Relaxed structures from a DFT study of these cases:
- a 2-atom Rh cluster on hydroxylated α-Al2O3(0001), with 15.3 bridging OH per nm²
- a single Rh adatom on hydroxylated α-Al2O3(0001), with 15.3 bridging OH per nm²
- a 3-atom Rh cluster on hydroxylated α-Al2O3(0001), with 15.3 bridging OH per nm²
- a 4-atom Rh cluster on hydroxylated α-Al2O3(0001), with 15.3 bridging OH per nm²
- a 5-atom Rh cluster on hydroxylated α-Al2O3(0001), with 15.3 bridging OH per nm²
- a 6-atom Rh cluster on hydroxylated α-Al2O3(0001), with 15.3 bridging OH per nm²

They can include metastable forms and reference structures, such as a clean host or a free molecule. Learned potentials proposed many of the starting structures, and made any amorphous part.

A slab (Al49H21O84Rh5, net moment 5 μB), relaxed in r2SCAN+rVV10 with the first 35 atoms held:
159
Lattice="12.5758 0 0 -6.2879 10.891 0 0 0 26" pbc="T T F"
Al 0.001 0 2
Al 8.085 1.556 2
Al 3.594 3.112 2
Al -0.897 4.668 2
Al 7.187 6.224 2
Al 2.696 7.78 2
Al -1.796 9.336 2
O 11.002 0.59 2.137
O 1.299 1.069 2.137
O 3.871 1.453 2.137
O 6.511 2.146 2.137
O 9.383 2.625 2.137
O -0.621 3.009 2.137
O 2.019 3.702 2.137
O 4.892 4.181 2.137
O 7.464 4.565 2.137
O -2.472 5.258 2.137
O 0.401 5.737 2.137
O 2.972 6.121 2.137
O 5.612 6.814 2.137
O -4.091 7.293 2.137
O -1.519 7.677 2.137
O 1.121 8.369 2.137
O 3.994 8.848 2.137
O 6.565 9.233 2.137
O -3.37 9.925 2.137
O -0.498 10.404 2.137
O 2.074 10.788 2.137
Al 5.39 1.038 3.002
Al 0.899 2.594 3.002
Al 8.984 4.149 3.002
Al 4.492 5.705 3.002
Al 0.001 7.261 3.002
Al -4.49 8.817 3.002
Al 3.594 10.373 3.002
Al 2.694 0.519 3.278
Al 10.781 2.075 3.279
Al 6.289 3.633 3.278
Al 1.798 5.187 3.279
Al -2.694 6.741 3.279
Al 5.39 8.299 3.281
Al 0.9 9.852 3.279
O 4.275 0.064 4.278
O 6.786 0.561 4.281
O 9.593 0.931 4.28
O -0.216 1.619 4.278
O 2.302 2.113 4.278
O 5.103 2.488 4.277
O 7.868 3.178 4.279
O 10.383 3.67 4.275
O 0.617 4.043 4.277
O 3.379 4.736 4.278
O 5.891 5.229 4.279
O 8.702 5.601 4.277
O -1.111 6.285 4.28
O 1.4 6.784 4.279
O 4.207 7.159 4.28
O 6.971 7.845 4.282
O -3.092 8.338 4.277
O -0.284 8.711 4.278
O 2.475 9.403 4.285
O 4.99 9.894 4.278
O -4.775 10.266 4.279
Al 8.085 1.559 5.149
Al 3.595 3.117 5.149
Al -1.796 9.332 5.139
Al -0.892 4.662 5.155
Al 7.189 6.224 5.156
Al 2.696 7.779 5.161
Al 6.285 10.889 5.154
Al 5.39 1.037 5.599
Al 0.9 2.594 5.611
Al 8.988 4.151 5.606
Al 4.489 5.713 5.615
Al 0.003 7.25 5.611
Al -4.5 8.814 5.613
Al 3.584 10.375 5.618
O 8.341 0.129 6.476
O 11.182 0.476 6.47
O 1.111 0.96 6.458
O 3.881 1.658 6.473
O 6.682 2.053 6.469
O 9.203 2.517 6.456
O -0.617 3.227 6.462
O 2.217 3.585 6.457
O 4.71 4.073 6.465
O 7.472 4.804 6.452
O -2.282 5.135 6.467
O 0.223 5.623 6.468
O 2.973 6.348 6.467
O 5.798 6.708 6.471
O 8.303 7.189 6.471
O -1.526 7.88 6.458
O 1.296 8.257 6.473
O 3.8 8.748 6.472
O 6.564 9.457 6.469
O -3.191 9.805 6.474
O -0.696 10.292 6.465
Al 2.679 0.517 7.381
Al 10.787 2.069 7.397
Al 6.309 3.683 7.375
Al 1.815 5.18 7.398
Al -2.696 6.709 7.397
Al 5.385 8.302 7.404
Al 0.887 9.851 7.399
Al 12.558 0.015 7.728
Al 8.078 1.595 7.711
Al 3.587 3.111 7.717
Al -0.902 4.676 7.729
Al 7.168 6.263 7.737
Al 2.665 7.813 7.739
Al -1.831 9.275 7.692
H 4.976 0.359 8.519
O 6.826 0.531 8.568
O 9.59 1.098 8.572
O -0.419 1.538 8.622
H 5.617 1.877 8.645
O 2.463 1.982 8.581
O 5.145 2.73 8.648
O 7.674 3.117 8.591
O -2.039 3.55 8.604
H 8.423 3.734 8.648
O 0.641 4.2 8.562
O 3.194 4.632 8.621
O 6.03 5.13 8.589
O 8.704 5.754 8.568
O -1.316 6.196 8.626
O 1.551 6.661 8.609
O 4.206 7.339 8.576
O 6.761 7.776 8.635
O -2.948 8.194 8.621
O -0.288 8.899 8.577
O 2.24 9.35 8.621
O 5.139 9.786 8.611
O -4.756 10.447 8.588
O -2.181 10.823 8.616
H 0.333 2.155 8.652
H 3.949 5.245 8.66
H -0.559 6.805 8.666
H 7.504 8.401 8.682
H 2.984 9.974 8.67
H 6.329 4.787 9.437
H 6.935 0.388 9.521
H 9.737 1.337 9.488
H 2.775 1.795 9.494
H -1.68 3.279 9.453
H 0.831 4.388 9.482
H 8.87 5.981 9.484
H 1.907 6.397 9.461
H 4.384 7.557 9.491
H -2.558 7.918 9.455
H -0.176 9.16 9.497
H 5.503 9.521 9.46
H -4.636 10.77 9.489
Rh 4.017 0.194 10.792
Rh 4.73 2.489 10.835
Rh 6.074 0.798 12.228
Rh 3.753 0.258 13.13
Rh 4.425 2.511 13.162

A slab (Al49H21O84Rh5, net moment 5 μB), relaxed in r2SCAN+rVV10 with the first 35 atoms held:
159
Lattice="12.5758 0 0 -6.2879 10.891 0 0 0 26" pbc="T T F"
Al 0.001 0 2
Al 8.085 1.556 2
Al 3.594 3.112 2
Al -0.897 4.668 2
Al 7.187 6.224 2
Al 2.696 7.78 2
Al -1.796 9.336 2
O 11.002 0.59 2.137
O 1.299 1.069 2.137
O 3.871 1.453 2.137
O 6.511 2.146 2.137
O 9.383 2.625 2.137
O -0.621 3.009 2.137
O 2.019 3.702 2.137
O 4.892 4.181 2.137
O 7.464 4.565 2.137
O -2.472 5.258 2.137
O 0.401 5.737 2.137
O 2.972 6.121 2.137
O 5.612 6.814 2.137
O -4.091 7.293 2.137
O -1.519 7.677 2.137
O 1.121 8.369 2.137
O 3.994 8.848 2.137
O 6.565 9.233 2.137
O -3.37 9.925 2.137
O -0.498 10.404 2.137
O 2.074 10.788 2.137
Al 5.39 1.038 3.002
Al 0.899 2.594 3.002
Al 8.984 4.149 3.002
Al 4.492 5.705 3.002
Al 0.001 7.261 3.002
Al -4.49 8.817 3.002
Al 3.594 10.373 3.002
Al 2.695 0.517 3.28
Al 10.779 2.074 3.282
Al 6.292 3.631 3.28
Al 1.796 5.189 3.279
Al -2.694 6.743 3.282
Al 5.391 8.299 3.283
Al 0.899 9.854 3.282
O 4.275 0.065 4.281
O 6.788 0.56 4.278
O 9.598 0.931 4.28
O -0.217 1.621 4.282
O 2.295 2.114 4.275
O 5.107 2.489 4.273
O 7.869 3.177 4.28
O 10.382 3.668 4.279
O 0.612 4.043 4.281
O 3.38 4.735 4.274
O 5.894 5.229 4.277
O 8.702 5.6 4.278
O -1.114 6.289 4.28
O 1.4 6.781 4.28
O 4.208 7.156 4.279
O 6.972 7.846 4.282
O -3.092 8.34 4.279
O -0.284 8.712 4.28
O 2.479 9.4 4.281
O 4.991 9.893 4.282
O -4.776 10.271 4.282
Al 3.595 3.111 5.126
Al 8.087 1.554 5.155
Al -0.904 4.667 5.155
Al 7.195 6.223 5.155
Al 2.695 7.781 5.156
Al -1.796 9.333 5.157
Al 6.286 10.889 5.156
Al 5.392 1.034 5.611
Al 0.889 2.596 5.604
Al 8.984 4.149 5.615
Al 4.5 5.713 5.601
Al -0.007 7.264 5.613
Al -4.494 8.815 5.616
Al 3.587 10.371 5.62
O 2.218 3.606 6.449
O 8.351 0.117 6.462
O 11.185 0.477 6.477
O 1.103 0.975 6.474
O 3.867 1.677 6.452
O 6.692 2.038 6.464
O 9.194 2.516 6.466
O -0.624 3.221 6.476
O 4.724 4.078 6.452
O 7.467 4.791 6.464
O -2.281 5.139 6.469
O 0.212 5.621 6.459
O 2.976 6.341 6.459
O 5.801 6.701 6.466
O 8.305 7.186 6.468
O -1.522 7.902 6.467
O 1.303 8.253 6.47
O 3.805 8.738 6.471
O 6.566 9.458 6.471
O -3.194 9.817 6.472
O -0.69 10.298 6.468
Al 2.684 0.517 7.383
Al 10.76 2.066 7.402
Al 6.314 3.634 7.403
Al 1.792 5.201 7.351
Al -2.681 6.737 7.399
Al 5.392 8.288 7.395
Al 0.893 9.849 7.399
Al 12.545 0.006 7.732
Al 8.045 1.571 7.728
Al 3.641 3.128 7.666
Al -0.9 4.67 7.733
Al 7.177 6.245 7.729
Al 2.668 7.796 7.738
Al -1.827 9.37 7.735
H 1.622 2.6 8.459
H 3.987 5.327 8.533
O 4.038 0.02 8.617
O 6.914 0.443 8.598
O 9.572 1.087 8.561
O 2.437 2.07 8.569
O 5.126 2.654 8.558
O 7.668 3.1 8.623
O -2.044 3.556 8.605
H 8.423 3.711 8.648
O 0.675 4.155 8.553
O 3.243 4.689 8.586
O 6.031 5.119 8.593
O 8.715 5.767 8.57
O -1.304 6.192 8.625
O 1.528 6.644 8.575
O 4.212 7.302 8.566
O 6.764 7.76 8.629
O -2.945 8.225 8.607
O -0.29 8.886 8.575
O 2.26 9.312 8.633
O 5.13 9.755 8.602
O -4.776 10.481 8.591
H 4.788 0.636 8.672
O -0.519 1.471 8.674
H -0.554 6.81 8.657
H 7.516 8.375 8.673
H 3.009 9.932 8.662
H 0.083 2.1 9.077
H 7.25 0.198 9.463
H 9.778 1.274 9.476
H 5.169 2.863 9.498
H -1.787 3.346 9.505
H 0.899 4.33 9.497
H 6.321 4.856 9.47
H 8.876 6 9.485
H 1.74 6.361 9.476
H 4.383 7.524 9.482
H -2.593 7.973 9.464
H -0.112 9.114 9.488
H 5.492 9.501 9.455
H -4.624 10.8 9.486
Rh 2.688 2.108 10.739
Rh 3.008 4.467 10.76
Rh 0.922 3.523 11.963
Rh 2.709 2.087 13.096
Rh 3.006 4.422 13.119

A slab (Al49H21O84Rh5, net moment 5 μB), relaxed in r2SCAN+rVV10 with the first 35 atoms held:
159
Lattice="12.5758 0 0 -6.2879 10.891 0 0 0 26" pbc="T T F"
Al 0.001 0 2
Al 8.085 1.556 2
Al 3.594 3.112 2
Al -0.897 4.668 2
Al 7.187 6.224 2
Al 2.696 7.78 2
Al -1.796 9.336 2
O 11.002 0.59 2.137
O 1.299 1.069 2.137
O 3.871 1.453 2.137
O 6.511 2.146 2.137
O 9.383 2.625 2.137
O -0.621 3.009 2.137
O 2.019 3.702 2.137
O 4.892 4.181 2.137
O 7.464 4.565 2.137
O -2.472 5.258 2.137
O 0.401 5.737 2.137
O 2.972 6.121 2.137
O 5.612 6.814 2.137
O -4.091 7.293 2.137
O -1.519 7.677 2.137
O 1.121 8.369 2.137
O 3.994 8.848 2.137
O 6.565 9.233 2.137
O -3.37 9.925 2.137
O -0.498 10.404 2.137
O 2.074 10.788 2.137
Al 5.39 1.038 3.002
Al 0.899 2.594 3.002
Al 8.984 4.149 3.002
Al 4.492 5.705 3.002
Al 0.001 7.261 3.002
Al -4.49 8.817 3.002
Al 3.594 10.373 3.002
Al 2.695 0.516 3.279
Al 10.779 2.074 3.281
Al 6.292 3.631 3.278
Al 1.796 5.189 3.278
Al -2.694 6.743 3.281
Al 5.391 8.299 3.281
Al 0.899 9.854 3.281
O 4.275 0.065 4.281
O 6.787 0.559 4.278
O 9.598 0.931 4.28
O -0.217 1.621 4.282
O 2.294 2.115 4.275
O 5.107 2.489 4.272
O 7.869 3.178 4.28
O 10.383 3.669 4.279
O 0.612 4.043 4.282
O 3.379 4.735 4.274
O 5.894 5.23 4.276
O 8.703 5.6 4.279
O -1.114 6.289 4.282
O 1.399 6.781 4.28
O 4.208 7.156 4.28
O 6.972 7.846 4.282
O -3.093 8.341 4.279
O -0.284 8.711 4.28
O 2.479 9.399 4.281
O 4.991 9.893 4.282
O -4.776 10.271 4.282
Al 3.596 3.111 5.125
Al 8.086 1.554 5.154
Al -0.904 4.667 5.155
Al 7.195 6.224 5.155
Al 2.695 7.78 5.156
Al -1.796 9.333 5.157
Al 6.285 10.889 5.156
Al 5.393 1.034 5.609
Al 0.89 2.596 5.604
Al 8.984 4.149 5.614
Al 4.501 5.713 5.6
Al -0.007 7.264 5.613
Al -4.494 8.816 5.615
Al 3.586 10.37 5.618
O 3.867 1.677 6.449
O 4.725 4.077 6.449
O 8.35 0.116 6.461
O 11.184 0.476 6.474
O 1.103 0.976 6.474
O 6.693 2.037 6.463
O 9.193 2.516 6.463
O -0.624 3.222 6.476
O 2.217 3.605 6.451
O 7.469 4.792 6.464
O -2.28 5.141 6.469
O 0.213 5.621 6.462
O 2.976 6.34 6.459
O 5.802 6.704 6.466
O 8.305 7.187 6.468
O -1.523 7.902 6.467
O 1.304 8.252 6.47
O 3.805 8.738 6.471
O 6.566 9.459 6.471
O -3.193 9.817 6.473
O -0.69 10.298 6.468
Al 2.685 0.518 7.384
Al 10.756 2.063 7.398
Al 6.316 3.636 7.402
Al 1.793 5.198 7.351
Al -2.682 6.738 7.401
Al 5.391 8.291 7.398
Al 0.893 9.848 7.4
Al 12.546 0.011 7.733
Al 8.044 1.571 7.727
Al 3.646 3.128 7.664
Al -0.903 4.67 7.732
Al 7.176 6.247 7.729
Al 2.668 7.794 7.737
Al -1.826 9.37 7.735
H 1.636 2.606 8.481
H 3.988 5.327 8.525
O 4.042 0.022 8.618
O 6.914 0.443 8.599
O 9.571 1.086 8.561
O 2.447 2.068 8.571
O 5.132 2.654 8.553
O 7.671 3.101 8.621
O -2.048 3.556 8.602
H 8.427 3.711 8.646
O 0.672 4.15 8.563
O 3.245 4.688 8.582
O 6.032 5.12 8.592
O 8.714 5.77 8.573
O -1.303 6.191 8.628
O 1.531 6.64 8.579
O 4.212 7.303 8.568
O 6.765 7.763 8.63
O -2.944 8.226 8.609
O -0.29 8.886 8.577
O 2.26 9.311 8.633
O 5.131 9.76 8.604
O -4.776 10.487 8.594
H 4.795 0.635 8.665
O -0.521 1.479 8.672
H -0.554 6.81 8.66
H 7.516 8.379 8.674
H 3.009 9.931 8.663
H 0.082 2.146 9.005
H 7.258 0.197 9.461
H 9.775 1.279 9.475
H 5.172 2.861 9.494
H -1.79 3.343 9.501
H 0.89 4.342 9.502
H 6.322 4.853 9.468
H 8.87 6.01 9.486
H 1.756 6.362 9.477
H 4.38 7.521 9.486
H -2.585 7.971 9.462
H -0.116 9.124 9.488
H 5.496 9.502 9.454
H -4.628 10.816 9.486
Rh 2.787 2.074 10.731
Rh 3.068 4.444 10.757
Rh 1.059 3.452 12.034
Rh 2.919 2.037 13.08
Rh 3.17 4.377 13.112

A slab (Al49H21O84Rh5, net moment 5 μB), relaxed in PBEsol with the first 35 atoms held:
159
Lattice="12.5758 0 0 -6.2879 10.891 0 0 0 26" pbc="T T F"
Al 0.001 0 2
Al 8.085 1.556 2
Al 3.594 3.112 2
Al -0.897 4.668 2
Al 7.187 6.224 2
Al 2.696 7.78 2
Al -1.796 9.336 2
O 11.002 0.59 2.137
O 1.299 1.069 2.137
O 3.871 1.453 2.137
O 6.511 2.146 2.137
O 9.383 2.625 2.137
O -0.621 3.009 2.137
O 2.019 3.702 2.137
O 4.892 4.181 2.137
O 7.464 4.565 2.137
O -2.472 5.258 2.137
O 0.401 5.737 2.137
O 2.972 6.121 2.137
O 5.612 6.814 2.137
O -4.091 7.293 2.137
O -1.519 7.677 2.137
O 1.121 8.369 2.137
O 3.994 8.848 2.137
O 6.565 9.233 2.137
O -3.37 9.925 2.137
O -0.498 10.404 2.137
O 2.074 10.788 2.137
Al 5.39 1.038 3.002
Al 0.899 2.594 3.002
Al 8.984 4.149 3.002
Al 4.492 5.705 3.002
Al 0.001 7.261 3.002
Al -4.49 8.817 3.002
Al 3.594 10.373 3.002
Al 2.695 0.517 3.292
Al 10.779 2.074 3.293
Al 6.292 3.631 3.291
Al 1.796 5.189 3.291
Al -2.694 6.744 3.293
Al 5.391 8.299 3.294
Al 0.899 9.854 3.294
O 4.273 0.068 4.292
O 6.786 0.558 4.287
O 9.601 0.931 4.289
O -0.217 1.623 4.291
O 2.294 2.113 4.286
O 5.11 2.489 4.284
O 7.868 3.179 4.29
O 10.382 3.666 4.288
O 0.616 4.043 4.29
O 3.379 4.737 4.284
O 5.894 5.228 4.286
O 8.706 5.6 4.287
O -1.115 6.291 4.29
O 1.399 6.779 4.29
O 4.212 7.157 4.289
O 6.971 7.848 4.292
O -3.093 8.339 4.288
O -0.281 8.712 4.289
O 2.478 9.401 4.29
O 4.991 9.891 4.291
O -4.774 10.271 4.291
Al 3.596 3.112 5.14
Al 8.087 1.553 5.167
Al -0.903 4.666 5.166
Al 7.197 6.223 5.167
Al 2.697 7.78 5.17
Al -1.795 9.333 5.17
Al 6.287 10.89 5.169
Al 5.391 1.035 5.624
Al 0.892 2.597 5.617
Al 8.985 4.148 5.627
Al 4.504 5.713 5.613
Al -0.006 7.265 5.625
Al -4.492 8.816 5.628
Al 3.587 10.37 5.63
O 8.351 0.118 6.479
O 11.186 0.475 6.493
O 1.104 0.978 6.496
O 3.863 1.679 6.474
O 6.692 2.038 6.486
O 9.194 2.515 6.482
O -0.624 3.221 6.491
O 2.223 3.608 6.47
O 4.73 4.077 6.47
O 7.471 4.794 6.482
O -2.279 5.14 6.487
O 0.213 5.62 6.476
O 2.979 6.343 6.476
O 5.805 6.703 6.485
O 8.309 7.186 6.486
O -1.52 7.905 6.484
O 1.305 8.252 6.489
O 3.806 8.737 6.49
O 6.568 9.46 6.489
O -3.193 9.818 6.491
O -0.688 10.299 6.485
Al 2.684 0.519 7.41
Al 10.759 2.064 7.418
Al 6.32 3.636 7.427
Al 1.794 5.205 7.368
Al -2.675 6.738 7.419
Al 5.394 8.291 7.413
Al 0.894 9.849 7.419
Al 3.649 3.13 7.696
Al 12.544 0.01 7.761
Al 8.045 1.572 7.755
Al -0.899 4.669 7.758
Al 7.181 6.249 7.754
Al 2.665 7.795 7.768
Al -1.827 9.376 7.762
H 1.616 2.679 8.47
H 4.017 5.369 8.543
O 4.04 0.033 8.644
O 6.912 0.438 8.636
O 9.577 1.066 8.585
O 2.418 2.094 8.617
O 5.133 2.64 8.593
O 10.522 3.554 8.634
O 0.687 4.13 8.577
O 3.268 4.711 8.608
O 6.033 5.118 8.628
O 8.722 5.755 8.599
O 1.519 6.636 8.608
O 4.218 7.284 8.591
O -2.947 8.221 8.643
O -0.287 8.874 8.603
O 5.127 9.751 8.639
O -4.772 10.476 8.623
H 4.797 0.664 8.692
O -0.522 1.482 8.706
O 7.679 3.111 8.654
H 8.449 3.729 8.665
O -1.294 6.199 8.655
H -0.525 6.819 8.674
O 6.773 7.772 8.661
H 7.54 8.392 8.692
O 2.266 9.32 8.665
H 3.026 9.95 8.679
H 0.116 2.141 9.032
H 7.314 0.155 9.473
H 9.796 1.288 9.5
H 5.145 2.886 9.536
H -1.741 3.309 9.519
H 0.928 4.301 9.544
H 6.379 4.819 9.485
H 8.883 6.029 9.512
H 1.764 6.304 9.504
H 4.389 7.539 9.509
H -2.531 7.933 9.473
H -0.107 9.141 9.515
H 5.548 9.46 9.465
H -4.605 10.836 9.512
Rh 3.006 4.562 10.741
Rh 2.566 2.222 10.774
Rh 0.875 3.768 11.914
Rh 2.52 2.269 13.118
Rh 2.952 4.585 13.091

A slab (Al49H21O84Rh5, net moment 5 μB), relaxed in rev-vdW-DF2 with the first 35 atoms held:
159
Lattice="12.5758 0 0 -6.2879 10.891 0 0 0 26" pbc="T T F"
Al 0.001 0 2
Al 8.085 1.556 2
Al 3.594 3.112 2
Al -0.897 4.668 2
Al 7.187 6.224 2
Al 2.696 7.78 2
Al -1.796 9.336 2
O 11.002 0.59 2.137
O 1.299 1.069 2.137
O 3.871 1.453 2.137
O 6.511 2.146 2.137
O 9.383 2.625 2.137
O -0.621 3.009 2.137
O 2.019 3.702 2.137
O 4.892 4.181 2.137
O 7.464 4.565 2.137
O -2.472 5.258 2.137
O 0.401 5.737 2.137
O 2.972 6.121 2.137
O 5.612 6.814 2.137
O -4.091 7.293 2.137
O -1.519 7.677 2.137
O 1.121 8.369 2.137
O 3.994 8.848 2.137
O 6.565 9.233 2.137
O -3.37 9.925 2.137
O -0.498 10.404 2.137
O 2.074 10.788 2.137
Al 5.39 1.038 3.002
Al 0.899 2.594 3.002
Al 8.984 4.149 3.002
Al 4.492 5.705 3.002
Al 0.001 7.261 3.002
Al -4.49 8.817 3.002
Al 3.594 10.373 3.002
Al 2.695 0.517 3.3
Al 10.779 2.074 3.302
Al 6.292 3.631 3.299
Al 1.796 5.189 3.299
Al -2.694 6.743 3.302
Al 5.391 8.299 3.302
Al 0.899 9.854 3.302
O 4.272 0.066 4.301
O 6.787 0.558 4.297
O 9.6 0.932 4.3
O -0.219 1.622 4.302
O 2.295 2.113 4.295
O 5.108 2.49 4.292
O 7.867 3.178 4.299
O 10.383 3.666 4.298
O 0.614 4.044 4.301
O 3.377 4.735 4.294
O 5.894 5.227 4.296
O 8.704 5.601 4.297
O -1.116 6.29 4.3
O 1.4 6.779 4.299
O 4.21 7.157 4.299
O 6.97 7.847 4.302
O -3.092 8.338 4.298
O -0.283 8.713 4.299
O 2.476 9.4 4.301
O 4.992 9.891 4.302
O -4.775 10.272 4.302
Al 8.086 1.554 5.182
Al 3.595 3.111 5.154
Al -0.904 4.667 5.182
Al 7.195 6.223 5.182
Al 2.695 7.78 5.184
Al -1.796 9.333 5.185
Al 6.286 10.889 5.184
Al 5.391 1.034 5.639
Al 0.889 2.596 5.634
Al 8.983 4.148 5.643
Al 4.5 5.712 5.63
Al -0.007 7.264 5.641
Al -4.494 8.815 5.644
Al 3.586 10.37 5.648
O 8.349 0.115 6.501
O 11.184 0.478 6.517
O 1.105 0.976 6.516
O 3.864 1.675 6.49
O 6.69 2.039 6.503
O 9.194 2.515 6.504
O -0.626 3.219 6.516
O 2.217 3.607 6.492
O 4.726 4.078 6.492
O 7.468 4.79 6.503
O -2.282 5.141 6.508
O 0.213 5.622 6.498
O 2.976 6.339 6.499
O 5.801 6.704 6.505
O 8.308 7.186 6.507
O -1.523 7.901 6.506
O 1.303 8.253 6.509
O 3.807 8.737 6.51
O 6.565 9.457 6.51
O -3.195 9.819 6.511
O -0.688 10.298 6.507
Al 2.685 0.517 7.433
Al 10.758 2.065 7.449
Al 1.792 5.201 7.401
Al -2.68 6.737 7.447
Al 5.392 8.289 7.443
Al 0.894 9.848 7.447
Al 6.316 3.635 7.45
Al 3.643 3.128 7.719
Al 12.544 0.006 7.787
Al 8.043 1.571 7.781
Al -0.903 4.671 7.785
Al 7.177 6.247 7.781
Al 2.667 7.795 7.792
Al -1.827 9.371 7.788
H 1.605 2.616 8.512
O 9.572 1.071 8.619
O 2.427 2.073 8.633
O 5.13 2.639 8.615
O 0.674 4.143 8.613
H 4.005 5.342 8.595
O 8.718 5.753 8.63
O 1.519 6.644 8.638
O 4.214 7.286 8.625
O -0.288 8.871 8.634
O 4.046 0.026 8.677
O 6.902 0.444 8.66
H 4.805 0.651 8.727
O -0.521 1.474 8.74
O 7.674 3.107 8.685
O 10.518 3.557 8.663
H 8.439 3.725 8.708
O 3.253 4.694 8.651
O 6.023 5.121 8.653
O -1.299 6.198 8.688
H -0.537 6.821 8.718
O 6.771 7.767 8.692
O -2.956 8.227 8.669
H 7.532 8.389 8.736
O 2.265 9.318 8.696
O 5.118 9.755 8.664
H 3.023 9.944 8.724
O -4.774 10.469 8.65
H 0.088 2.115 9.137
H 7.256 0.191 9.527
H 9.779 1.274 9.542
H 6.33 4.848 9.533
H 1.751 6.352 9.545
H 4.383 7.519 9.549
H -2.588 7.966 9.528
H 5.494 9.492 9.52
H 5.168 2.861 9.562
H -1.788 3.343 9.569
H 0.89 4.331 9.57
H 8.878 6.001 9.551
H -0.11 9.111 9.554
H -4.618 10.8 9.552
Rh 2.672 2.106 10.813
Rh 3.015 4.484 10.83
Rh 0.922 3.541 12.04
Rh 2.7 2.082 13.18
Rh 3.005 4.44 13.202

A slab (Al49H21O84Rh6, net moment 10 μB), relaxed in r2SCAN+rVV10 with the first 35 atoms held:
160
Lattice="12.5758 0 0 -6.2879 10.891 0 0 0 26" pbc="T T F"
Al 0.001 0 2
Al 8.085 1.556 2
Al 3.594 3.112 2
Al -0.897 4.668 2
Al 7.187 6.224 2
Al 2.696 7.78 2
Al -1.796 9.336 2
O 11.002 0.59 2.137
O 1.299 1.069 2.137
O 3.871 1.453 2.137
O 6.511 2.146 2.137
O 9.383 2.625 2.137
O -0.621 3.009 2.137
O 2.019 3.702 2.137
O 4.892 4.181 2.137
O 7.464 4.565 2.137
O -2.472 5.258 2.137
O 0.401 5.737 2.137
O 2.972 6.121 2.137
O 5.612 6.814 2.137
O -4.091 7.293 2.137
O -1.519 7.677 2.137
O 1.121 8.369 2.137
O 3.994 8.848 2.137
O 6.565 9.233 2.137
O -3.37 9.925 2.137
O -0.498 10.404 2.137
O 2.074 10.788 2.137
Al 5.39 1.038 3.002
Al 0.899 2.594 3.002
Al 8.984 4.149 3.002
Al 4.492 5.705 3.002
Al 0.001 7.261 3.002
Al -4.49 8.817 3.002
Al 3.594 10.373 3.002
Al 2.694 0.52 3.279
Al 10.78 2.075 3.28
Al 6.289 3.632 3.28
Al 1.797 5.187 3.281
Al -2.694 6.741 3.28
Al 5.391 8.298 3.282
Al 0.9 9.854 3.276
O 4.27 0.066 4.273
O 6.789 0.558 4.272
O 9.599 0.931 4.277
O -0.215 1.62 4.282
O 2.298 2.114 4.282
O 5.1 2.488 4.278
O 7.872 3.179 4.274
O 10.383 3.67 4.277
O 0.616 4.043 4.281
O 3.376 4.734 4.283
O 5.89 5.227 4.28
O 8.7 5.602 4.279
O -1.112 6.285 4.277
O 1.4 6.782 4.281
O 4.209 7.158 4.285
O 6.969 7.846 4.284
O -3.098 8.344 4.276
O -0.279 8.71 4.275
O 2.483 9.398 4.28
O 4.992 9.892 4.283
O -4.775 10.268 4.284
Al 8.086 1.557 5.144
Al -1.795 9.333 5.132
Al 0 -0.001 5.156
Al 3.592 3.113 5.157
Al -0.898 4.665 5.155
Al 7.189 6.222 5.157
Al 2.697 7.777 5.153
Al 5.388 1.045 5.601
Al 0.895 2.596 5.614
Al 8.982 4.147 5.612
Al 4.491 5.705 5.617
Al -0.002 7.258 5.613
Al -4.496 8.817 5.616
Al 3.595 10.373 5.611
O 6.702 2.047 6.434
O -1.548 7.888 6.425
O -0.705 10.295 6.435
O 8.362 0.107 6.457
O 11.188 0.476 6.471
O 1.111 0.966 6.472
O 3.872 1.659 6.48
O 9.203 2.512 6.46
O -0.622 3.229 6.467
O 2.206 3.582 6.477
O 4.705 4.069 6.466
O 7.464 4.79 6.463
O -2.288 5.14 6.466
O 0.218 5.631 6.469
O 2.971 6.343 6.47
O 5.795 6.702 6.474
O 8.297 7.189 6.471
O 1.326 8.265 6.463
O 3.802 8.752 6.495
O 6.566 9.457 6.474
O -3.19 9.825 6.486
Al 2.679 0.521 7.391
Al 10.781 2.068 7.402
Al 6.296 3.626 7.387
Al 1.799 5.181 7.403
Al -2.696 6.731 7.395
Al 5.397 8.296 7.407
Al 0.876 9.862 7.357
Al 12.556 0.018 7.731
Al 8.07 1.577 7.709
Al 3.581 3.132 7.734
Al -0.921 4.679 7.727
Al 7.165 6.239 7.732
Al 2.68 7.788 7.727
Al -1.815 9.322 7.686
O -0.258 8.822 8.434
O 6.897 0.457 8.487
H 4.888 0.623 8.531
O 9.597 1.081 8.564
O -0.42 1.537 8.633
O 2.475 1.978 8.621
O 5.125 2.644 8.558
O 7.662 3.089 8.618
O 10.523 3.547 8.605
O 0.622 4.21 8.578
O 3.17 4.649 8.632
O 6.035 5.105 8.605
O 8.707 5.77 8.575
O -1.323 6.202 8.618
O 1.547 6.676 8.615
H -0.571 6.816 8.642
O 4.215 7.327 8.581
O 6.766 7.762 8.636
O -2.93 8.229 8.614
O 5.145 9.78 8.622
O -4.752 10.445 8.585
H 0.32 2.167 8.663
H 8.415 3.703 8.665
H 3.926 5.259 8.669
H 7.525 8.369 8.672
O 2.282 9.325 8.714
H 3.021 9.969 8.681
O -2.115 10.861 8.7
H 6.395 4.822 9.449
H -0.136 8.819 9.414
H 6.97 0.338 9.461
H 9.712 1.297 9.492
H 2.845 1.739 9.474
H 5.328 2.803 9.482
H -1.703 3.278 9.458
H 0.771 4.471 9.487
H 8.881 6.022 9.482
H 1.887 6.417 9.475
H 4.387 7.544 9.497
H -2.553 7.988 9.47
H 5.517 9.507 9.464
H -4.635 10.723 9.494
Rh -1.147 10.364 10.742
Rh 1.365 9.54 10.761
Rh -0.482 8.203 11.886
Rh 6.932 0.707 12.048
Rh -1.129 10.239 13.24
Rh 1.23 9.459 13.26
